Relaxed crystal structures

LiIn2Se3I (Cm), relaxed in r2SCAN+rVV10:
{"group": "Cm", "cell": {"a": 13.841, "b": 4.123, "c": 7.371, "beta": 99.32}, "sites": [["Li", "2a", 0, 0, 0], ["In", "2a", 0.2606, 0, 0.7251], ["In", "2a", 0.5038, 0, 0.4894], ["Se", "2a", 0.4481, 0, 0.8101], ["Se", "2a", 0.6979, 0, 0.519], ["Se", "2a", 0.9358, 0, 0.3034], ["I", "2a", 0.1999, 0, 0.0608]]}

LiBi2InTe4 (R-3m), relaxed in r2SCAN+rVV10:
{"group": "R-3m", "cell": {"a": 4.446, "c": 43.787}, "sites": [["Li", "3a", 0, 0, 0], ["In", "3b", 0, 0, 0.5], ["Bi", "6c", 0, 0, 0.2539], ["Te", "6c", 0, 0, 0.1214], ["Te", "6c", 0, 0, 0.371]]}

LiPb2InSe4 (C2/m), relaxed in r2SCAN+rVV10:
{"group": "C2/m", "cell": {"a": 13.928, "b": 4.109, "c": 7.194, "beta": 100.42}, "sites": [["In", "2a", 0, 0, 0], ["Li", "2d", 0, 0.5, 0.5], ["Pb", "4i", 0.7414, 0, 0.2527], ["Se", "4i", 0.1112, 0, 0.362], ["Se", "4i", 0.3909, 0, 0.123]]}

LiInSn2Se4 (C2/m), relaxed in r2SCAN+rVV10:
{"group": "C2/m", "cell": {"a": 13.698, "b": 4.078, "c": 7.151, "beta": 100.25}, "sites": [["In", "2a", 0, 0, 0], ["Li", "2d", 0, 0.5, 0.5], ["Sn", "4i", 0.7394, 0, 0.2506], ["Se", "4i", 0.1155, 0, 0.3639], ["Se", "4i", 0.3871, 0, 0.1204]]}

LiPb3InSe5 (Cm), relaxed in r2SCAN+rVV10:
{"group": "Cm", "cell": {"a": 14.002, "b": 4.184, "c": 10.387, "beta": 120.37}, "sites": [["In", "2a", 0, 0, 0], ["Li", "2a", 0.7915, 0, 0.1996], ["Pb", "2a", 0.6058, 0, 0.3831], ["Pb", "2a", 0.4028, 0, 0.5866], ["Pb", "2a", 0.1958, 0, 0.7947], ["Se", "2a", 0.4114, 0, 0.0886], ["Se", "2a", 0.197, 0, 0.2616], ["Se", "2a", 0.9936, 0, 0.4769], ["Se", "2a", 0.8113, 0, 0.7193], ["Se", "2a", 0.5904, 0, 0.9056]]}

LiPbInSe3 (Cmcm), relaxed in r2SCAN+rVV10:
{"group": "Cmcm", "cell": {"a": 4.048, "b": 13.208, "c": 10.418}, "sites": [["In", "4a", 0, 0, 0], ["Li", "4c", 0, 0.4675, 0.25], ["Pb", "4c", 0, 0.7451, 0.25], ["Se", "8f", 0, 0.362, 0.0517], ["Se", "4c", 0, 0.0792, 0.25]]}

LiPb2InSe4 (P2/m), relaxed in r2SCAN+rVV10:
{"group": "P2/m", "cell": {"a": 7.091, "b": 4.153, "c": 7.129, "beta": 108.18}, "sites": [["In", "1a", 0, 0, 0], ["Li", "1e", 0.5, 0.5, 0], ["Pb", "1g", 0.5, 0, 0.5], ["Pb", "1f", 0, 0.5, 0.5], ["Se", "2m", 0.7452, 0, 0.2201], ["Se", "2n", 0.2452, 0.5, 0.22]]}

Li2BiInSe4 (I-4m2), relaxed in r2SCAN+rVV10:
{"group": "I-4m2", "cell": {"a": 5.679, "c": 11.308}, "sites": [["In", "2a", 0, 0, 0], ["Li", "2b", 0, 0, 0.5], ["Bi", "2c", 0, 0.5, 0.25], ["Li", "2d", 0, 0.5, 0.75], ["Se", "4e", 0, 0, 0.2391], ["Se", "4f", 0, 0.5, 0.9946]]}

LiInGe2Se4 (C2/m), relaxed in r2SCAN+rVV10:
{"group": "C2/m", "cell": {"a": 13.208, "b": 3.941, "c": 6.91, "beta": 100.09}, "sites": [["In", "2a", 0, 0, 0], ["Li", "2d", 0, 0.5, 0.5], ["Ge", "4i", 0.7369, 0, 0.2513], ["Se", "4i", 0.1258, 0, 0.3719], ["Se", "4i", 0.3809, 0, 0.121]]}

LiInSe2 (R-3m), relaxed in r2SCAN:
{"group": "R-3m", "cell": {"a": 3.927, "c": 19.51}, "sites": [["Li", "3a", 0, 0, 0], ["In", "3b", 0, 0, 0.5], ["Se", "6c", 0, 0, 0.2477]]}
